Relaxed structures from a DFT study of Cu-Al divacancy in Cu3Al (Pmmn)

They can include metastable forms and reference structures, such as a clean host or a free molecule. Learned potentials proposed many of the starting structures, and made any amorphous part.

A periodic cell (Al31Cu95), relaxed in r2SCAN:
126
Lattice="8.3747 0 8.9542 8.3747 0 -8.9542 8.3747 10.2772 0" pbc="T T T"
Al 10.526 2.542 -7.438
Al 14.657 7.706 -7.448
Cu 8.38 2.552 -5.974
Al 12.564 5.059 -5.992
Cu 12.559 7.689 -5.97
Cu 16.752 7.73 -5.975
Cu 16.734 10.275 -5.983
Cu 6.285 1.273 -5.212
Cu 10.472 1.276 -5.237
Cu 10.476 3.833 -5.213
Cu 14.651 3.846 -5.207
Cu 10.473 6.399 -5.208
Cu 14.652 6.412 -5.211
Cu 14.655 8.992 -5.21
Cu 18.844 9.014 -5.225
Cu 8.371 1.275 -3.76
Cu 12.562 1.304 -3.773
Cu 8.37 3.84 -3.75
Cu 12.562 6.409 -3.758
Cu 16.746 6.435 -3.752
Cu 16.753 9.004 -3.762
Cu 12.562 3.837 -3.75
Cu 12.561 8.976 -3.737
Cu 10.472 0.004 -3.008
Al 6.279 2.568 -2.971
Al 10.471 2.558 -2.992
Al 14.651 2.565 -2.988
Cu 10.468 5.125 -2.99
Cu 14.656 5.133 -2.988
Al 10.469 7.699 -2.97
Al 14.656 7.707 -2.972
Al 18.841 7.715 -2.981
Cu 14.655 10.275 -2.994
Al 4.188 0.011 -1.469
Al 8.377 0 -1.502
Al 12.564 0.003 -1.503
Cu 4.188 2.56 -1.456
Cu 8.38 2.566 -1.497
Cu 12.563 2.568 -1.492
Cu 16.742 2.568 -1.488
Al 8.367 5.131 -1.509
Al 12.561 5.144 -1.495
Al 16.758 5.138 -1.508
Cu 8.377 7.711 -1.48
Cu 12.561 7.708 -1.482
Cu 16.748 7.713 -1.49
Cu 20.936 7.717 -1.503
Cu 2.104 1.281 -0.719
Cu 6.271 1.282 -0.726
Cu 10.469 1.278 -0.74
Cu 14.655 1.278 -0.736
Cu 6.273 3.841 -0.724
Cu 18.853 3.837 -0.722
Cu 10.471 3.857 -0.739
Cu 14.651 3.858 -0.736
Cu 6.276 6.412 -0.724
Cu 10.461 6.418 -0.73
Cu 14.664 6.419 -0.732
Cu 18.848 6.41 -0.726
Cu 10.476 9.012 -0.723
Cu 14.647 9.011 -0.726
Cu 18.842 8.995 -0.738
Cu 23.032 8.995 -0.732
Cu 8.367 1.292 0.73
Cu 12.56 1.287 0.74
Cu 16.758 1.287 0.743
Cu 8.378 3.845 0.732
Cu 12.56 3.843 0.738
Cu 4.19 3.88 0.694
Cu 16.746 3.85 0.725
Cu 8.363 6.414 0.728
Cu 12.563 6.425 0.728
Cu 16.759 6.42 0.735
Cu 20.936 6.449 0.732
Cu 8.375 8.995 0.747
Cu 12.562 9.01 0.746
Cu 16.749 8.99 0.735
Cu 20.935 8.989 0.732
Cu 2.104 0.02 1.498
Cu 6.263 0.024 1.488
Al 6.23 2.552 1.516
Al 10.46 2.568 1.504
Al 14.662 2.561 1.504
Cu 6.264 5.11 1.505
Cu 10.471 5.145 1.49
Cu 14.652 5.139 1.49
Cu 18.862 5.102 1.505
Al 10.464 7.721 1.493
Al 14.66 7.714 1.492
Al 18.841 7.695 1.505
Cu 18.841 10.273 1.488
Cu 23.037 10.276 1.497
Al 4.19 0.112 2.92
Al 8.384 0.003 2.976
Cu 8.371 2.574 2.987
Cu 12.56 2.565 2.993
Al 8.376 5.146 2.971
Al 12.562 5.149 2.97
Al 16.747 5.127 2.97
Cu 12.564 7.734 2.967
Cu 16.747 7.709 2.984
Al 20.93 10.267 2.982
Cu 6.267 1.288 3.722
Cu 10.469 3.866 3.745
Cu 14.654 3.858 3.742
Cu 10.47 6.434 3.737
Cu 14.653 6.426 3.74
Cu 14.649 9.006 3.735
Cu 18.845 8.984 3.746
Cu 10.472 1.28 3.75
Cu 8.378 1.293 5.213
Cu 12.563 1.289 5.227
Cu 8.381 3.855 5.209
Cu 12.561 3.857 5.201
Cu 16.751 6.421 5.205
Cu 12.562 6.45 5.193
Cu 12.562 9.015 5.185
Cu 16.747 8.987 5.211
Cu 6.275 0.005 5.952
Al 10.471 2.574 5.987
Cu 10.474 5.148 5.965
Cu 14.65 5.141 5.964
Al 14.656 7.71 5.979
Cu 18.847 10.274 5.969
Al 12.562 5.15 7.429
Al 8.371 0 7.452

A periodic cell (Al31Cu95), relaxed in r2SCAN:
126
Lattice="8.3747 0 8.9542 8.3747 0 -8.9542 8.3747 10.2772 0" pbc="T T T"
Al 14.65 7.717 -7.454
Al 10.423 2.563 -7.416
Cu 8.375 0.036 -6.011
Cu 12.556 2.569 -5.967
Al 12.565 5.137 -5.981
Cu 12.561 7.71 -5.965
Cu 16.751 7.733 -5.984
Cu 6.294 1.283 -5.213
Cu 10.458 1.284 -5.214
Cu 10.465 3.844 -5.199
Cu 14.66 3.862 -5.214
Cu 10.458 6.401 -5.204
Cu 14.656 6.432 -5.215
Cu 14.674 9.02 -5.214
Cu 18.826 9.02 -5.215
Cu 8.375 1.296 -3.828
Cu 8.376 3.833 -3.791
Cu 16.75 6.459 -3.762
Cu 16.751 9.029 -3.769
Cu 12.565 1.294 -3.743
Cu 12.565 3.843 -3.742
Cu 12.55 6.418 -3.744
Cu 12.572 8.996 -3.744
Cu 6.306 0.029 -2.988
Cu 10.445 0.029 -2.989
Al 14.655 2.572 -2.976
Cu 10.45 5.105 -2.971
Cu 14.662 5.151 -2.995
Al 10.473 7.694 -2.975
Al 14.652 7.721 -2.984
Al 18.849 7.721 -2.984
Al 6.337 2.562 -2.944
Al 10.414 2.562 -2.944
Al 4.183 0 -1.506
Al 12.569 0 -1.507
Al 8.376 0.098 -1.514
Cu 4.199 2.568 -1.489
Cu 12.553 2.568 -1.489
Cu 16.75 2.567 -1.489
Al 8.376 5.054 -1.508
Al 12.568 5.136 -1.503
Al 16.75 5.159 -1.527
Cu 8.376 7.684 -1.499
Cu 12.563 7.706 -1.488
Cu 16.751 7.743 -1.515
Cu 20.938 7.706 -1.488
Cu 2.092 1.281 -0.731
Cu 6.286 1.284 -0.726
Cu 10.467 1.284 -0.725
Cu 14.659 1.281 -0.731
Cu 6.29 3.848 -0.723
Cu 10.461 3.847 -0.722
Cu 14.658 3.855 -0.734
Cu 18.843 3.856 -0.734
Cu 6.286 6.408 -0.73
Cu 10.465 6.408 -0.73
Cu 14.665 6.425 -0.735
Cu 18.836 6.425 -0.735
Cu 10.464 8.992 -0.732
Cu 14.664 9.008 -0.741
Cu 18.837 9.008 -0.741
Cu 23.037 8.993 -0.732
Cu 4.18 1.292 0.736
Cu 8.376 1.306 0.725
Cu 12.572 1.292 0.736
Cu 16.75 1.283 0.734
Cu 4.178 3.842 0.736
Cu 8.377 3.839 0.729
Cu 12.574 3.841 0.736
Cu 16.75 3.857 0.695
Cu 8.376 6.416 0.716
Cu 12.569 6.418 0.733
Cu 16.75 6.442 0.719
Cu 20.932 6.418 0.733
Cu 8.376 8.984 0.737
Cu 12.565 8.996 0.731
Cu 16.75 9.001 0.716
Cu 20.936 8.996 0.731
Cu 2.075 0.013 1.501
Cu 6.291 -0.001 1.486
Cu 14.677 0.013 1.503
Al 6.281 2.57 1.499
Al 10.471 2.569 1.5
Al 14.703 2.563 1.539
Cu 6.286 5.14 1.489
Cu 10.466 5.139 1.49
Cu 14.674 5.117 1.498
Cu 18.826 5.117 1.498
Al 10.477 7.716 1.5
Al 14.655 7.702 1.499
Al 18.846 7.701 1.499
Cu 18.835 10.276 1.487
Al 16.75 5.07 2.944
Al 4.194 0.001 2.972
Al 12.557 0.001 2.972
Cu 8.376 2.57 2.989
Cu 12.57 2.569 2.988
Al 12.561 5.137 2.974
Al 8.376 5.154 2.98
Cu 12.565 7.71 2.99
Cu 16.75 7.692 2.973
Al 16.75 10.27 2.983
Cu 6.286 1.281 3.739
Cu 10.466 1.28 3.739
Cu 10.466 3.862 3.741
Cu 10.471 6.432 3.739
Cu 14.66 8.986 3.742
Cu 18.841 8.986 3.741
Cu 14.661 3.845 3.757
Cu 14.668 6.402 3.75
Cu 8.376 1.288 5.216
Cu 12.561 1.294 5.212
Cu 12.561 3.842 5.212
Cu 8.376 3.856 5.207
Cu 12.576 6.418 5.21
Cu 16.75 6.402 5.201
Cu 12.554 8.996 5.21
Cu 16.75 8.964 5.205
Al 10.471 2.571 5.979
Cu 14.676 5.106 5.984
Cu 10.464 5.151 5.958
Al 14.653 7.695 5.979
Cu 14.663 10.268 5.959
Cu 18.837 10.268 5.96
Al 16.75 10.264 7.444
Al 12.558 5.136 7.451

A periodic cell (Al31Cu95), relaxed in r2SCAN:
126
Lattice="8.3747 0 8.9542 8.3747 0 -8.9542 8.3747 10.2772 0" pbc="T T T"
Al 14.659 7.707 -7.453
Al 10.514 2.559 -7.425
Cu 8.39 2.544 -5.976
Al 12.566 5.046 -5.989
Cu 12.558 7.679 -5.969
Cu 16.755 7.733 -5.976
Cu 16.744 10.275 -5.99
Cu 6.284 1.27 -5.227
Cu 10.456 1.254 -5.189
Cu 10.473 3.815 -5.187
Cu 14.655 3.854 -5.189
Cu 10.476 6.382 -5.201
Cu 14.655 6.418 -5.211
Cu 14.655 8.996 -5.224
Cu 18.841 9.03 -5.214
Cu 8.365 1.266 -3.773
Cu 12.561 1.304 -3.776
Cu 12.56 6.398 -3.751
Cu 16.752 6.447 -3.752
Cu 12.563 8.97 -3.751
Cu 16.756 9.015 -3.779
Cu 8.376 3.828 -3.746
Cu 12.555 3.826 -3.748
Al 10.469 2.47 -2.971
Al 6.275 2.567 -2.983
Al 14.659 2.572 -2.976
Cu 10.47 5.107 -2.978
Cu 14.655 5.14 -2.985
Al 10.467 7.693 -2.975
Al 14.655 7.71 -2.977
Al 18.839 7.806 -2.972
Cu 14.666 10.273 -3.005
Al 8.418 0 -1.541
Al 12.522 0.002 -1.533
Cu 8.388 2.538 -1.51
Cu 12.547 2.545 -1.5
Cu 4.185 2.575 -1.501
Cu 16.752 2.573 -1.483
Al 8.37 5.125 -1.507
Al 12.565 5.131 -1.489
Al 16.748 5.151 -1.507
Cu 8.377 7.704 -1.481
Cu 12.559 7.698 -1.491
Cu 16.764 7.738 -1.507
Cu 20.92 7.741 -1.513
Al 12.566 10.27 -1.527
Cu 2.092 1.284 -0.74
Cu 6.286 1.279 -0.738
Cu 10.47 1.277 -0.706
Cu 14.65 1.275 -0.736
Cu 6.29 3.848 -0.738
Cu 10.468 3.848 -0.739
Cu 14.646 3.852 -0.736
Cu 18.843 3.863 -0.732
Cu 6.268 6.421 -0.731
Cu 10.464 6.411 -0.729
Cu 14.67 6.429 -0.735
Cu 18.847 6.422 -0.731
Cu 10.472 9.004 -0.734
Cu 14.656 9.01 -0.731
Cu 18.839 8.996 -0.705
Cu 23.03 9 -0.732
Cu 4.189 1.289 0.699
Cu 8.371 1.291 0.732
Cu 12.559 1.282 0.739
Cu 16.754 1.29 0.741
Cu 4.192 3.85 0.699
Cu 8.375 3.837 0.726
Cu 12.555 3.844 0.735
Cu 16.751 3.85 0.723
Cu 8.362 6.415 0.726
Cu 12.567 6.436 0.73
Cu 16.763 6.426 0.731
Cu 20.932 6.427 0.73
Cu 8.383 8.998 0.746
Cu 12.562 8.999 0.736
Cu 16.743 8.996 0.736
Cu 20.934 8.983 0.73
Cu 2.099 0.025 1.506
Cu 6.272 0.027 1.5
Al 6.239 2.571 1.544
Al 10.462 2.578 1.522
Al 14.659 2.562 1.501
Cu 6.267 5.116 1.502
Cu 14.655 5.14 1.486
Cu 18.859 5.101 1.512
Cu 10.469 5.153 1.492
Al 10.465 7.724 1.488
Al 14.663 7.716 1.5
Al 18.84 7.688 1.521
Cu 18.841 10.271 1.497
Cu 23.034 10.274 1.488
Al 8.382 -0.001 2.978
Al 4.19 0.093 2.961
Cu 8.369 2.578 2.995
Cu 12.558 2.573 2.991
Al 12.564 5.15 2.973
Al 16.746 5.123 2.972
Al 8.376 5.152 2.972
Cu 12.563 7.736 2.975
Cu 16.754 7.698 2.994
Al 20.93 10.267 2.975
Cu 10.465 1.283 3.746
Cu 10.466 3.88 3.749
Cu 14.663 3.851 3.739
Cu 14.652 6.425 3.742
Cu 10.469 6.455 3.747
Cu 14.659 9.005 3.736
Cu 18.843 8.982 3.747
Cu 6.295 1.288 3.755
Cu 8.384 1.292 5.223
Cu 12.563 1.288 5.203
Cu 8.386 3.865 5.217
Cu 12.559 3.863 5.204
Cu 16.756 6.411 5.209
Cu 12.554 6.459 5.199
Cu 12.555 9.024 5.18
Cu 16.744 8.986 5.215
Cu 6.269 0.003 5.964
Al 10.472 2.581 5.976
Cu 14.654 5.141 5.958
Cu 10.47 5.173 5.967
Al 14.659 7.709 5.977
Cu 18.846 10.271 5.96
Al 12.565 5.157 7.431
Al 8.371 0 7.454

A periodic cell (Al31Cu95), relaxed in r2SCAN:
126
Lattice="8.3747 0 8.9542 8.3747 0 -8.9542 8.3747 10.2772 0" pbc="T T T"
Al 10.508 2.591 -7.385
Al 14.658 7.706 -7.45
Cu 8.397 2.539 -5.963
Al 12.522 5.032 -5.973
Cu 12.557 7.684 -5.977
Cu 16.752 7.725 -5.973
Cu 16.74 10.271 -5.985
Cu 6.284 1.268 -5.22
Cu 10.446 1.255 -5.202
Cu 14.638 3.856 -5.188
Cu 10.478 6.387 -5.22
Cu 14.65 6.415 -5.213
Cu 14.658 8.996 -5.218
Cu 18.842 8.994 -5.214
Cu 8.372 1.285 -3.76
Cu 12.555 1.318 -3.76
Cu 8.38 3.835 -3.752
Cu 12.553 6.389 -3.767
Cu 12.561 8.967 -3.758
Cu 16.75 9.008 -3.762
Cu 12.568 3.84 -3.724
Cu 16.747 6.437 -3.75
Cu 10.47 0.005 -3
Al 6.275 2.566 -2.98
Al 10.467 2.578 -3.021
Al 14.661 2.569 -2.971
Cu 10.474 5.115 -3.025
Cu 14.667 5.144 -2.976
Al 10.467 7.695 -2.983
Al 14.651 7.708 -2.98
Al 18.841 7.721 -2.982
Cu 14.659 10.275 -3.003
Al 8.374 0.001 -1.504
Al 12.563 0.002 -1.499
Cu 4.183 2.573 -1.492
Cu 8.372 2.568 -1.496
Cu 12.562 2.572 -1.483
Cu 16.754 2.569 -1.473
Al 8.376 5.137 -1.518
Al 12.561 5.149 -1.491
Al 16.757 5.14 -1.496
Cu 8.381 7.71 -1.486
Cu 12.556 7.705 -1.499
Cu 16.747 7.711 -1.492
Cu 20.941 7.714 -1.5
Al 12.561 10.273 -1.524
Cu 10.467 3.861 -0.751
Cu 2.092 1.29 -0.726
Cu 6.278 1.284 -0.734
Cu 10.468 1.284 -0.749
Cu 14.655 1.278 -0.733
Cu 6.277 3.858 -0.727
Cu 14.658 3.861 -0.728
Cu 18.843 3.853 -0.735
Cu 6.278 6.415 -0.725
Cu 10.464 6.427 -0.727
Cu 14.663 6.426 -0.727
Cu 18.848 6.422 -0.744
Cu 10.472 9.011 -0.722
Cu 14.65 9.004 -0.733
Cu 18.839 8.998 -0.734
Cu 23.037 8.994 -0.732
Cu 4.181 1.295 0.71
Cu 8.371 1.296 0.731
Cu 12.556 1.287 0.736
Cu 16.756 1.289 0.748
Cu 4.173 3.845 0.733
Cu 8.372 3.846 0.727
Cu 12.556 3.854 0.736
Cu 8.368 6.419 0.726
Cu 12.563 6.445 0.732
Cu 16.761 6.42 0.743
Cu 20.936 6.426 0.735
Cu 8.383 8.999 0.75
Cu 12.563 9.005 0.738
Cu 16.74 8.992 0.734
Cu 20.937 8.982 0.727
Cu 16.768 3.844 0.751
Cu 2.1 0.036 1.523
Cu 6.268 0.03 1.504
Cu 14.662 0 1.494
Al 6.239 2.575 1.545
Al 10.461 2.57 1.496
Al 14.657 2.565 1.502
Cu 6.261 5.12 1.512
Cu 10.468 5.148 1.484
Cu 14.661 5.142 1.493
Cu 18.86 5.125 1.491
Al 10.466 7.731 1.503
Al 14.663 7.716 1.503
Al 18.84 7.703 1.501
Cu 18.839 10.275 1.48
Al 4.192 0.094 2.971
Cu 8.362 2.574 2.989
Cu 12.562 2.569 2.984
Al 8.371 5.145 2.973
Al 12.569 5.146 2.974
Al 16.794 5.093 2.988
Cu 12.565 7.733 2.978
Cu 16.757 7.694 2.989
Al 16.754 10.273 2.974
Al 20.927 10.266 2.969
Cu 10.464 1.283 3.738
Cu 10.466 3.861 3.736
Cu 14.672 3.851 3.739
Cu 10.47 6.424 3.735
Cu 14.661 6.42 3.738
Cu 14.654 9.005 3.741
Cu 18.843 8.998 3.74
Cu 6.286 1.288 3.761
Cu 8.385 1.287 5.221
Cu 12.559 1.284 5.202
Cu 8.38 3.854 5.214
Cu 12.564 3.852 5.201
Cu 12.563 6.446 5.201
Cu 16.764 6.403 5.196
Cu 12.566 9.012 5.196
Cu 16.747 8.981 5.208
Cu 6.278 0.003 5.966
Al 10.471 2.569 5.974
Cu 10.471 5.148 5.954
Cu 14.65 5.139 5.963
Al 14.666 7.703 5.975
Cu 18.845 10.268 5.964
Al 12.559 5.144 7.441
Al 8.377 -0.001 7.456

A periodic cell (Al31Cu95), relaxed in r2SCAN:
126
Lattice="8.3747 0 8.9542 8.3747 0 -8.9542 8.3747 10.2772 0" pbc="T T T"
Al 14.648 7.719 -7.455
Al 10.421 2.561 -7.41
Cu 8.374 0.052 -5.978
Cu 12.556 2.568 -5.964
Al 12.566 5.137 -5.981
Cu 12.559 7.71 -5.964
Cu 16.749 7.745 -5.988
Cu 6.298 1.279 -5.21
Cu 10.45 1.279 -5.21
Cu 10.463 3.846 -5.199
Cu 14.657 3.86 -5.214
Cu 10.464 6.409 -5.207
Cu 14.663 6.426 -5.211
Cu 14.665 9.014 -5.218
Cu 18.832 9.014 -5.218
Cu 8.374 1.288 -3.771
Cu 8.374 3.83 -3.752
Cu 16.749 6.445 -3.76
Cu 16.749 9.011 -3.771
Cu 12.574 1.294 -3.742
Cu 12.574 3.843 -3.741
Cu 12.566 6.417 -3.744
Cu 12.553 8.996 -3.743
Al 6.278 2.563 -2.984
Al 10.471 2.563 -2.984
Cu 10.462 5.136 -2.989
Cu 14.674 5.119 -2.978
Al 10.471 7.711 -2.976
Al 14.65 7.705 -2.983
Al 18.848 7.705 -2.983
Cu 14.664 10.275 -3.001
Cu 18.834 10.275 -3.002
Al 14.706 2.572 -2.936
Al 4.189 0 -1.504
Al 12.56 0.001 -1.504
Cu 4.174 2.568 -1.488
Cu 8.374 2.566 -1.497
Cu 12.575 2.568 -1.488
Al 8.374 5.146 -1.502
Al 12.559 5.136 -1.503
Al 16.749 5.063 -1.539
Cu 8.374 7.73 -1.495
Cu 12.561 7.706 -1.488
Cu 16.749 7.693 -1.511
Cu 20.937 7.706 -1.488
Al 16.749 10.27 -1.499
Cu 2.086 1.292 -0.707
Cu 6.283 1.277 -0.746
Cu 10.466 1.277 -0.746
Cu 14.662 1.292 -0.707
Cu 14.658 3.849 -0.713
Cu 18.84 3.849 -0.713
Cu 6.283 3.856 -0.742
Cu 10.466 3.855 -0.742
Cu 6.28 6.427 -0.735
Cu 10.469 6.427 -0.735
Cu 14.67 6.405 -0.731
Cu 18.828 6.405 -0.731
Cu 10.456 9.012 -0.73
Cu 14.656 8.988 -0.743
Cu 18.842 8.988 -0.743
Cu 23.043 9.012 -0.73
Cu 4.194 1.291 0.737
Cu 8.374 1.287 0.726
Cu 12.554 1.291 0.737
Cu 16.749 1.292 0.736
Cu 4.19 3.841 0.738
Cu 12.558 3.841 0.738
Cu 16.749 3.827 0.687
Cu 8.374 3.854 0.726
Cu 12.577 6.418 0.733
Cu 16.749 6.396 0.722
Cu 20.921 6.418 0.733
Cu 8.374 6.452 0.713
Cu 8.374 9.024 0.742
Cu 12.555 8.995 0.732
Cu 16.749 8.958 0.719
Cu 20.942 8.995 0.732
Cu 2.076 0.018 1.511
Cu 14.673 0.018 1.511
Al 6.28 2.57 1.497
Al 10.469 2.57 1.496
Al 14.702 2.561 1.544
Cu 6.284 5.148 1.48
Cu 10.464 5.148 1.48
Cu 14.674 5.108 1.507
Cu 18.824 5.108 1.507
Al 10.476 7.719 1.499
Al 14.653 7.696 1.5
Al 18.845 7.696 1.5
Cu 14.665 10.267 1.477
Cu 18.833 10.267 1.477
Al 8.374 5.163 2.948
Al 4.196 0.002 2.973
Al 12.553 0.002 2.973
Cu 8.374 2.57 2.97
Cu 12.567 2.568 2.99
Al 16.749 5.048 2.975
Al 12.557 5.137 2.973
Cu 12.564 7.71 2.99
Cu 16.749 7.676 2.973
Al 16.749 10.259 2.952
Cu 6.283 1.285 3.739
Cu 10.465 1.285 3.739
Cu 10.467 3.86 3.74
Cu 10.46 6.426 3.743
Cu 14.659 6.409 3.747
Cu 14.666 8.994 3.746
Cu 18.831 8.994 3.746
Cu 14.66 3.846 3.756
Cu 8.374 1.287 5.174
Cu 12.549 1.294 5.212
Cu 12.55 3.843 5.213
Cu 8.374 3.857 5.164
Cu 12.557 6.417 5.21
Cu 16.749 6.418 5.197
Cu 12.57 8.996 5.211
Cu 16.749 8.979 5.209
Cu 6.301 0.024 5.979
Cu 10.447 0.024 5.979
Al 10.417 2.572 6.019
Cu 10.449 5.119 5.976
Cu 14.661 5.136 5.965
Al 14.652 7.711 5.979
Al 8.374 0.084 7.435
Al 12.564 5.136 7.452

A periodic cell (Al31Cu95), relaxed in r2SCAN:
126
Lattice="8.3747 0 8.9542 8.3747 0 -8.9542 8.3747 10.2772 0" pbc="T T T"
Al 14.653 7.709 -7.455
Al 10.469 2.476 -7.437
Al 8.428 0.012 -6.014
Cu 8.399 2.543 -5.963
Cu 12.539 2.543 -5.963
Al 12.564 5.12 -5.974
Cu 12.561 7.694 -5.964
Cu 16.766 7.744 -5.984
Cu 6.279 1.276 -5.215
Cu 10.469 3.833 -5.202
Cu 14.654 3.851 -5.218
Cu 10.469 6.387 -5.194
Cu 14.664 6.421 -5.215
Cu 14.662 9.007 -5.21
Cu 18.844 9.018 -5.159
Cu 10.469 1.319 -5.126
Cu 16.759 6.442 -3.754
Cu 8.383 1.288 -3.739
Cu 12.555 1.288 -3.74
Cu 8.4 3.826 -3.748
Cu 12.538 3.826 -3.748
Cu 12.561 6.408 -3.745
Cu 12.554 8.976 -3.747
Cu 16.753 9.003 -3.741
Cu 10.469 0.054 -2.965
Al 6.287 2.568 -2.976
Al 14.651 2.568 -2.976
Cu 10.469 5.066 -2.981
Cu 14.662 5.137 -2.99
Al 10.469 7.68 -2.978
Al 14.656 7.707 -2.981
Cu 14.646 10.274 -2.988
Al 18.844 7.715 -2.945
Al 8.383 0.013 -1.505
Al 12.555 0.013 -1.505
Cu 4.184 2.566 -1.494
Cu 8.413 2.573 -1.509
Cu 12.525 2.573 -1.509
Cu 16.755 2.566 -1.494
Al 8.381 5.124 -1.511
Al 12.557 5.124 -1.511
Al 16.752 5.14 -1.502
Cu 8.376 7.704 -1.497
Cu 12.562 7.704 -1.497
Cu 16.75 7.708 -1.487
Cu 20.938 7.708 -1.487
Al 12.557 10.273 -1.502
Cu 10.469 1.294 -0.753
Cu 2.094 1.259 -0.725
Cu 6.286 1.281 -0.74
Cu 14.652 1.281 -0.74
Cu 18.844 3.837 -0.727
Cu 6.274 3.854 -0.733
Cu 10.469 3.863 -0.746
Cu 14.664 3.854 -0.733
Cu 6.289 6.416 -0.735
Cu 10.469 6.434 -0.72
Cu 14.649 6.416 -0.735
Cu 18.844 6.408 -0.725
Cu 10.469 9.001 -0.728
Cu 14.665 8.999 -0.741
Cu 18.844 8.993 -0.719
Cu 23.023 8.999 -0.741
Cu 4.185 1.286 0.722
Cu 8.38 1.294 0.729
Cu 12.559 1.294 0.729
Cu 16.753 1.286 0.722
Cu 4.176 3.836 0.74
Cu 16.763 3.835 0.74
Cu 8.383 3.857 0.727
Cu 12.556 3.857 0.727
Cu 8.389 6.44 0.727
Cu 12.55 6.44 0.727
Cu 16.751 6.417 0.736
Cu 20.937 6.417 0.736
Cu 8.378 9.002 0.717
Cu 12.56 9.002 0.717
Cu 16.754 8.987 0.731
Cu 20.933 8.987 0.731
Cu 6.274 0 1.485
Cu 14.664 0 1.485
Al 6.287 2.57 1.501
Al 10.469 2.579 1.489
Al 14.651 2.57 1.501
Cu 6.285 5.138 1.484
Cu 14.653 5.138 1.484
Cu 18.844 5.115 1.49
Cu 10.469 5.167 1.5
Al 14.659 7.709 1.499
Al 18.844 7.692 1.513
Al 10.469 7.806 1.52
Cu 18.844 10.274 1.489
Al 4.135 0.012 2.94
Cu 8.384 2.574 2.987
Cu 12.554 2.574 2.987
Al 16.749 5.12 2.98
Al 8.376 5.154 2.972
Al 12.562 5.154 2.972
Cu 12.547 7.744 2.97
Cu 16.752 7.694 2.99
Al 16.749 10.27 2.971
Al 20.938 10.27 2.971
Cu 6.284 1.276 3.74
Cu 10.469 1.275 3.731
Cu 10.469 3.874 3.74
Cu 14.659 3.851 3.736
Cu 10.469 6.444 3.747
Cu 14.649 6.421 3.739
Cu 14.65 9.007 3.744
Cu 18.844 8.977 3.744
Cu 8.378 1.286 5.209
Cu 12.56 1.286 5.209
Cu 8.372 3.853 5.206
Cu 12.566 3.853 5.207
Cu 12.554 6.442 5.2
Cu 16.751 6.408 5.209
Cu 12.559 9.003 5.213
Cu 16.759 8.976 5.207
Al 10.469 2.567 5.963
Cu 10.469 5.137 5.97
Cu 14.651 5.137 5.964
Al 14.657 7.707 5.973
Cu 14.666 10.274 5.966
Cu 18.844 10.269 5.96
Al 12.561 5.14 7.452
Al 16.756 10.273 7.452
